Relaxed structures from a DFT study of cyclo[CH(SiCl)CHCHCHCH] adsorbed on Co/Si-terminated CoSi2(110)

They can include metastable forms and reference structures, such as a clean host or a free molecule. Learned potentials proposed many of the starting structures, and made any amorphous part.

A slab (C5ClCo30H5Si61), relaxed in rev-vdW-DF2 with the first 54 atoms held:
102
Lattice="11.3475 0 0 -3.7825 10.6985 0 0 0 25" pbc="T T F"
Co 0 0 6
Si 6.935 0.446 6
Si 9.456 1.337 6
Co 5.043 1.783 6
Si 0.63 2.229 6
Si 3.152 3.12 6
Co -1.261 3.566 6
Si 5.674 4.012 6
Si 8.195 4.904 6
Co 3.783 5.349 6
Si -0.63 5.795 6
Si 1.891 6.687 6
Co -2.522 7.132 6
Si 4.413 7.578 6
Si 6.935 8.47 6
Co 2.522 8.915 6
Si -1.891 9.361 6
Si 0.63 10.253 6
Si 1.261 0.446 7.891
Co 8.195 0.892 7.891
Si 3.783 1.337 7.891
Si 6.304 2.229 7.891
Co 1.891 2.675 7.891
Si 8.826 3.12 7.891
Si 0 4.012 7.891
Co 6.935 4.458 7.891
Si 2.522 4.904 7.891
Si 5.043 5.795 7.891
Co 0.63 6.241 7.891
Si 7.565 6.687 7.891
Si -1.261 7.578 7.891
Co 5.674 8.024 7.891
Si 1.261 8.47 7.891
Si 3.782 9.361 7.891
Co -0.63 9.807 7.891
Si 6.304 10.253 7.891
Co 0 0 9.783
Si 6.935 0.446 9.783
Si 9.456 1.337 9.783
Co 5.043 1.783 9.783
Si 0.63 2.229 9.783
Si 3.152 3.12 9.783
Co -1.261 3.566 9.783
Si 5.674 4.012 9.783
Si 8.195 4.904 9.783
Co 3.783 5.349 9.783
Si -0.63 5.795 9.783
Si 1.891 6.687 9.783
Co -2.522 7.132 9.783
Si 4.413 7.578 9.783
Si 6.935 8.47 9.783
Co 2.522 8.915 9.783
Si -1.891 9.361 9.783
Si 0.63 10.253 9.783
Co 1.901 2.664 11.638
Si 0.032 4.015 11.617
Si 2.462 4.902 11.629
Co 0.59 6.24 11.617
Co 5.675 8.03 11.585
Co -0.593 9.814 11.602
Si 1.301 0.426 11.673
Co 8.198 0.871 11.681
Si 3.772 1.334 11.652
Si 6.314 2.229 11.719
Si 8.819 3.111 11.713
Si 5.016 5.818 11.706
Si 7.552 6.699 11.719
Si -1.267 7.607 11.678
Si 1.25 8.447 11.668
Si 3.782 9.345 11.704
Si 6.327 10.223 11.702
Co 6.926 4.469 11.763
Si 9.713 1.315 13.445
Co -1.081 3.566 13.449
Si 6.787 0.364 13.524
Co 4.919 1.793 13.488
Si 5.422 4.104 13.526
Co 3.492 5.603 13.482
Co -2.554 7.354 13.533
Co 2.507 8.698 13.535
Co -3.608 10.485 13.54
Si 0.738 2.086 13.6
Si 3.075 3.282 13.588
Si 8.328 4.901 13.586
Si -0.745 5.883 13.596
Si 4.526 7.657 13.563
Si 6.767 8.395 13.625
Si 0.681 10.172 13.601
Si 1.493 6.645 13.748
Si -1.586 9.436 13.66
Si 8.151 1.373 15.198
C 7.614 4.436 15.335
C 6.081 4.619 15.29
H 5.793 5.676 15.413
H 8.039 5.207 16.005
C 7.819 3.069 16.069
C 5.568 3.725 16.37
H 8.699 3.12 16.737
H 4.533 3.738 16.713
Cl 8.544 0.097 16.81
C 6.524 2.896 16.822
H 6.389 2.128 17.585

A slab (C5ClCo30H5Si61), relaxed in rev-vdW-DF2 with the first 54 atoms held:
102
Lattice="11.3475 0 0 -3.7825 10.6985 0 0 0 25" pbc="T T F"
Co 0 0 6
Si 6.935 0.446 6
Si 9.456 1.337 6
Co 5.043 1.783 6
Si 0.63 2.229 6
Si 3.152 3.12 6
Co -1.261 3.566 6
Si 5.674 4.012 6
Si 8.195 4.904 6
Co 3.783 5.349 6
Si -0.63 5.795 6
Si 1.891 6.687 6
Co -2.522 7.132 6
Si 4.413 7.578 6
Si 6.935 8.47 6
Co 2.522 8.915 6
Si -1.891 9.361 6
Si 0.63 10.253 6
Si 1.261 0.446 7.891
Co 8.195 0.892 7.891
Si 3.783 1.337 7.891
Si 6.304 2.229 7.891
Co 1.891 2.675 7.891
Si 8.826 3.12 7.891
Si 0 4.012 7.891
Co 6.935 4.458 7.891
Si 2.522 4.904 7.891
Si 5.043 5.795 7.891
Co 0.63 6.241 7.891
Si 7.565 6.687 7.891
Si -1.261 7.578 7.891
Co 5.674 8.024 7.891
Si 1.261 8.47 7.891
Si 3.782 9.361 7.891
Co -0.63 9.807 7.891
Si 6.304 10.253 7.891
Co 0 0 9.783
Si 6.935 0.446 9.783
Si 9.456 1.337 9.783
Co 5.043 1.783 9.783
Si 0.63 2.229 9.783
Si 3.152 3.12 9.783
Co -1.261 3.566 9.783
Si 5.674 4.012 9.783
Si 8.195 4.904 9.783
Co 3.783 5.349 9.783
Si -0.63 5.795 9.783
Si 1.891 6.687 9.783
Co -2.522 7.132 9.783
Si 4.413 7.578 9.783
Si 6.935 8.47 9.783
Co 2.522 8.915 9.783
Si -1.891 9.361 9.783
Si 0.63 10.253 9.783
Co 8.232 0.9 11.599
Co 6.915 4.445 11.616
Si 5.07 5.804 11.649
Co 5.652 8.021 11.617
Co -0.651 9.793 11.608
Si 1.264 0.455 11.666
Si 3.795 1.299 11.692
Si 6.336 2.197 11.655
Si 8.824 3.127 11.665
Si 0.023 4.015 11.674
Si 7.546 6.688 11.689
Si -1.273 7.575 11.675
Si 1.252 8.512 11.695
Si 3.785 9.408 11.654
Si 6.309 10.24 11.675
Co 1.942 2.713 11.782
Si 2.632 4.939 11.834
Co 0.704 6.254 11.771
Co 5.164 1.582 13.526
Co -1.298 3.669 13.539
Si 5.762 3.844 13.519
Si 8.112 4.89 13.55
Si -0.736 5.823 13.458
Si 4.371 7.781 13.518
Co 2.484 9.153 13.531
Si -1.909 9.345 13.534
Co 7.552 10.663 13.502
Si 9.473 1.387 13.553
Si 0.627 2.129 13.583
Si 3.309 3.092 13.623
Si 1.992 6.802 13.609
Co 8.779 7.128 13.551
Si 6.864 8.456 13.564
Si 0.407 10.176 13.636
Si 7.223 0.551 13.658
Co 4.081 5.476 13.676
Si 0.103 3.714 15.254
C 2.063 6.062 15.443
C 2.977 3.741 15.469
C 4.085 4.753 15.642
C 3.569 6.061 15.632
C 1.707 4.584 15.772
H 3.048 2.873 16.145
H 5.052 4.503 16.082
H 1.532 6.755 16.116
H 4.103 6.911 16.058
H 1.626 4.573 16.877
Cl -0.713 3.029 17.055

A slab (C5ClCo30H5Si61), relaxed in rev-vdW-DF2 with the first 54 atoms held:
102
Lattice="11.3475 0 0 -3.7825 10.6985 0 0 0 25" pbc="T T F"
Co 0 0 6
Si 6.935 0.446 6
Si 9.456 1.337 6
Co 5.043 1.783 6
Si 0.63 2.229 6
Si 3.152 3.12 6
Co -1.261 3.566 6
Si 5.674 4.012 6
Si 8.195 4.904 6
Co 3.783 5.349 6
Si -0.63 5.795 6
Si 1.891 6.687 6
Co -2.522 7.132 6
Si 4.413 7.578 6
Si 6.935 8.47 6
Co 2.522 8.915 6
Si -1.891 9.361 6
Si 0.63 10.253 6
Si 1.261 0.446 7.891
Co 8.195 0.892 7.891
Si 3.783 1.337 7.891
Si 6.304 2.229 7.891
Co 1.891 2.675 7.891
Si 8.826 3.12 7.891
Si 0 4.012 7.891
Co 6.935 4.458 7.891
Si 2.522 4.904 7.891
Si 5.043 5.795 7.891
Co 0.63 6.241 7.891
Si 7.565 6.687 7.891
Si -1.261 7.578 7.891
Co 5.674 8.024 7.891
Si 1.261 8.47 7.891
Si 3.782 9.361 7.891
Co -0.63 9.807 7.891
Si 6.304 10.253 7.891
Co 0 0 9.783
Si 6.935 0.446 9.783
Si 9.456 1.337 9.783
Co 5.043 1.783 9.783
Si 0.63 2.229 9.783
Si 3.152 3.12 9.783
Co -1.261 3.566 9.783
Si 5.674 4.012 9.783
Si 8.195 4.904 9.783
Co 3.783 5.349 9.783
Si -0.63 5.795 9.783
Si 1.891 6.687 9.783
Co -2.522 7.132 9.783
Si 4.413 7.578 9.783
Si 6.935 8.47 9.783
Co 2.522 8.915 9.783
Si -1.891 9.361 9.783
Si 0.63 10.253 9.783
Co 8.177 0.886 11.596
Co 1.913 2.682 11.587
Co 6.965 4.454 11.627
Si 3.804 9.372 11.64
Si 1.25 0.468 11.692
Si 3.792 1.354 11.685
Si 6.289 2.229 11.69
Si 8.816 3.086 11.66
Si 0.012 3.973 11.705
Si 2.533 4.915 11.723
Si 5.079 5.785 11.653
Si 7.556 6.673 11.657
Si -1.275 7.58 11.714
Co 5.687 8.037 11.678
Si 1.227 8.46 11.703
Co -0.637 9.809 11.661
Si 6.293 10.289 11.688
Co 0.602 6.218 11.777
Co 5.029 1.818 13.549
Si 3.125 3.124 13.547
Co 10.095 3.253 13.504
Co 3.91 5.314 13.514
Si -0.778 5.614 13.535
Co 8.728 7.135 13.503
Si 4.34 7.562 13.509
Si 6.954 8.603 13.534
Co 2.553 8.947 13.497
Si -1.98 9.414 13.536
Co 11.258 0.182 13.569
Si 6.904 0.47 13.552
Si 0.846 2.293 13.586
Si 5.796 4.008 13.577
Si 8.235 4.782 13.579
Si 1.949 6.696 13.632
Si 0.502 10.304 13.614
Si 9.176 1.181 13.681
C -0.148 5.68 15.37
C 1.257 6.325 15.447
Si 1.67 9.155 15.46
H -0.158 4.638 15.738
H 1.989 5.625 15.881
C -1.031 6.576 16.18
H -2.097 6.385 16.325
C 1.097 7.574 16.36
C -0.356 7.607 16.718
Cl 1.945 10.592 16.954
H 1.743 7.53 17.258
H -0.791 8.392 17.338

A slab (C5ClCo30H5Si61), relaxed in rev-vdW-DF2 with the first 54 atoms held:
102
Lattice="11.3475 0 0 -3.7825 10.6985 0 0 0 25" pbc="T T F"
Co 0 0 6
Si 6.935 0.446 6
Si 9.456 1.337 6
Co 5.043 1.783 6
Si 0.63 2.229 6
Si 3.152 3.12 6
Co -1.261 3.566 6
Si 5.674 4.012 6
Si 8.195 4.904 6
Co 3.783 5.349 6
Si -0.63 5.795 6
Si 1.891 6.687 6
Co -2.522 7.132 6
Si 4.413 7.578 6
Si 6.935 8.47 6
Co 2.522 8.915 6
Si -1.891 9.361 6
Si 0.63 10.253 6
Si 1.261 0.446 7.891
Co 8.195 0.892 7.891
Si 3.783 1.337 7.891
Si 6.304 2.229 7.891
Co 1.891 2.675 7.891
Si 8.826 3.12 7.891
Si 0 4.012 7.891
Co 6.935 4.458 7.891
Si 2.522 4.904 7.891
Si 5.043 5.795 7.891
Co 0.63 6.241 7.891
Si 7.565 6.687 7.891
Si -1.261 7.578 7.891
Co 5.674 8.024 7.891
Si 1.261 8.47 7.891
Si 3.782 9.361 7.891
Co -0.63 9.807 7.891
Si 6.304 10.253 7.891
Co 0 0 9.783
Si 6.935 0.446 9.783
Si 9.456 1.337 9.783
Co 5.043 1.783 9.783
Si 0.63 2.229 9.783
Si 3.152 3.12 9.783
Co -1.261 3.566 9.783
Si 5.674 4.012 9.783
Si 8.195 4.904 9.783
Co 3.783 5.349 9.783
Si -0.63 5.795 9.783
Si 1.891 6.687 9.783
Co -2.522 7.132 9.783
Si 4.413 7.578 9.783
Si 6.935 8.47 9.783
Co 2.522 8.915 9.783
Si -1.891 9.361 9.783
Si 0.63 10.253 9.783
Co 8.216 0.884 11.599
Co 6.94 4.461 11.633
Co 5.657 8.028 11.61
Co -0.647 9.801 11.626
Si 1.257 0.444 11.669
Si 3.792 1.313 11.687
Si 6.33 2.21 11.655
Si 8.819 3.114 11.662
Si -0.006 4.022 11.683
Si 5.065 5.803 11.673
Si 7.548 6.694 11.675
Si -1.262 7.569 11.676
Si 1.256 8.486 11.679
Si 3.779 9.378 11.66
Si 6.319 10.239 11.686
Co 1.921 2.707 11.755
Si 2.62 4.936 11.838
Co 0.675 6.231 11.772
Si 7.009 0.468 13.538
Si 9.406 1.281 13.536
Co 5.099 1.731 13.507
Si 0.559 2.152 13.48
Si 5.76 3.91 13.509
Co 8.763 7.14 13.517
Si 4.421 7.685 13.515
Co 2.528 8.978 13.51
Si -1.904 9.35 13.506
Si 0.591 10.228 13.544
Si 3.229 3.113 13.617
Co 10.094 3.466 13.55
Si 8.217 4.865 13.553
Si -0.714 5.865 13.581
Si 1.958 6.741 13.633
Si 6.877 8.45 13.555
Co 7.564 10.675 13.553
Co 4.059 5.416 13.703
Si -0.151 4.314 15.274
C 2.834 3.698 15.468
C 2.115 6.066 15.494
C 4.016 4.627 15.662
C 3.609 5.971 15.676
C 1.641 4.625 15.815
H 2.855 2.806 16.116
H 4.966 4.287 16.076
H 1.624 6.81 16.142
H 4.209 6.771 16.11
H 1.575 4.584 16.92
Cl -1.238 4.381 17.063
